Relaxed structures from a DFT study of Ru substituting for Al at the Σ5 (210)[001] symmetric tilt grain boundary in L12 Al3Sc

They can include metastable forms and reference structures, such as a clean host or a free molecule. Learned potentials proposed many of the starting structures, and made any amorphous part.

A slab (Al125RuSc42), relaxed in r2SCAN with the first 24 atoms held:
168
Lattice="12.2598 0 0 0 9.1379 0 0 0 38.92" pbc="T T F"
Al 0.001 6.84 17.536
Al 4.088 6.84 17.536
Al 8.174 6.84 17.536
Al 2.044 8.568 18.208
Al 6.131 8.568 18.208
Al 10.217 8.568 18.208
Sc 0.001 3.914 18.576
Sc 4.088 3.914 18.576
Sc 8.174 3.914 18.576
Al 2.044 6.105 19.265
Al 6.131 6.105 19.265
Al 10.217 6.105 19.265
Al 2.044 1.536 19.653
Al 6.131 1.536 19.653
Al 10.217 1.536 19.653
Sc 0.001 8.483 20.342
Sc 4.088 8.483 20.342
Sc 8.174 8.483 20.342
Al 2.044 3.999 20.71
Al 6.131 3.999 20.71
Al 10.217 3.999 20.71
Al 0.001 2.271 21.382
Al 4.088 2.271 21.382
Al 8.174 2.271 21.382
Al 2.038 7.723 6.491
Al 6.125 7.723 6.491
Al 10.211 7.723 6.491
Sc 4.083 0.467 7.272
Sc 8.169 0.467 7.272
Sc 12.256 0.467 7.272
Al 2.037 5.136 7.479
Al 6.124 5.136 7.479
Al 10.211 5.136 7.479
Al 4.082 6.814 8.111
Al 8.169 6.814 8.111
Al 12.256 6.814 8.111
Al 2.041 2.312 8.267
Al 6.128 2.312 8.267
Al 10.214 2.312 8.267
Al 2.04 8.661 9.119
Al 6.127 8.661 9.119
Al 10.213 8.661 9.119
Sc 4.083 4.133 9.238
Sc 8.17 4.133 9.238
Sc 12.256 4.133 9.238
Al 4.083 1.381 10.036
Al 8.17 1.381 10.037
Al 12.257 1.381 10.036
Al 2.039 5.968 10.127
Al 6.126 5.968 10.127
Al 10.213 5.968 10.127
Al 2.04 3.201 11.014
Al 6.127 3.201 11.014
Al 10.214 3.201 11.014
Sc 4.083 7.791 11.017
Sc 8.17 7.791 11.018
Sc 12.256 7.791 11.018
Al 2.041 0.479 11.905
Al 6.127 0.479 11.905
Al 10.214 0.479 11.905
Al 4.083 5.048 11.951
Al 8.17 5.048 11.951
Al 12.257 5.048 11.952
Sc 4.084 2.301 12.838
Sc 8.171 2.301 12.838
Sc 12.257 2.301 12.838
Al 2.041 6.868 12.858
Al 6.128 6.868 12.858
Al 10.214 6.868 12.859
Al 2.041 4.13 13.799
Al 6.128 4.13 13.799
Al 10.214 4.13 13.799
Al 4.084 8.697 13.765
Al 8.17 8.698 13.765
Al 12.257 8.697 13.765
Al 2.041 1.371 14.645
Al 6.127 1.371 14.644
Al 10.214 1.371 14.645
Sc 4.085 5.966 14.721
Sc 8.171 5.966 14.72
Sc 12.258 5.966 14.721
Al -0.001 3.233 15.619
Al 4.086 3.233 15.619
Al 8.172 3.233 15.619
Al 2.041 7.782 15.586
Al 6.127 7.783 15.586
Al 10.214 7.783 15.586
Sc 0 0.468 16.507
Sc 4.087 0.468 16.506
Sc 8.173 0.468 16.506
Al 2.042 5.038 16.597
Al 6.129 5.038 16.596
Al 10.216 5.038 16.596
Al 2.044 2.371 17.192
Al 6.13 2.37 17.192
Al 10.217 2.371 17.192
Al 2.043 6.942 21.725
Al 6.131 6.943 21.727
Al 10.216 6.942 21.727
Al 2.042 0.47 22.32
Al 6.13 0.471 22.323
Al 10.214 0.471 22.323
Sc 4.089 5.04 22.408
Sc 8.173 5.041 22.41
Sc 12.257 5.04 22.408
Al 2.041 3.216 23.328
Al 6.13 3.216 23.333
Al 10.211 3.217 23.333
Al 0 7.805 23.299
Al 4.085 7.805 23.299
Al 8.173 7.806 23.303
Sc 4.087 1.4 24.198
Sc 8.171 1.399 24.199
Sc 12.255 1.4 24.197
Al 2.041 5.945 24.269
Al 6.13 5.944 24.277
Al 10.212 5.945 24.277
Al 4.086 4.134 25.147
Al 12.256 4.134 25.147
Al 2.04 8.702 25.118
Al 6.13 8.703 25.123
Al 10.212 8.703 25.123
Al 8.171 4.131 25.157
Al 2.041 2.303 26.047
Al 6.134 2.303 26.06
Al 10.208 2.303 26.059
Sc 4.085 6.873 26.079
Sc 8.171 6.873 26.092
Sc 12.258 6.873 26.079
Al 4.091 0.482 26.957
Al 8.17 0.488 26.976
Al 12.248 0.483 26.957
Al 2.042 5.05 27.002
Al 6.127 5.056 27.024
Al 10.216 5.058 27.024
Sc 4.091 3.225 27.874
Sc 8.169 3.229 27.915
Sc 12.249 3.226 27.875
Al 2.04 7.79 27.899
Al 6.122 7.779 27.917
Al 10.219 7.781 27.916
Al 2.04 1.41 28.756
Al 6.122 1.411 28.806
Al 10.218 1.411 28.803
Al 0.014 5.956 28.891
Al 4.065 5.954 28.891
Al 8.17 5.953 28.897
Sc 0.017 8.737 29.678
Sc 4.062 8.736 29.678
Sc 8.171 8.706 29.701
Al 2.041 4.106 29.774
Al 6.108 4.092 29.829
Al 10.234 4.092 29.829
Al 2.04 6.913 30.634
Al 6.097 6.885 30.65
Al 10.244 6.886 30.649
Al 0.014 2.297 30.804
Al 4.069 2.295 30.807
Al 8.169 2.254 30.826
Al 6.103 0.594 31.441
Al 10.235 0.596 31.438
Al 2.041 0.737 31.466
Sc 0.093 5.031 31.702
Sc 3.984 5.029 31.703
Sc 8.171 5.057 31.653
Ru 2.043 3.227 32.053
Al 6.127 3.163 32.457
Al 10.216 3.163 32.452
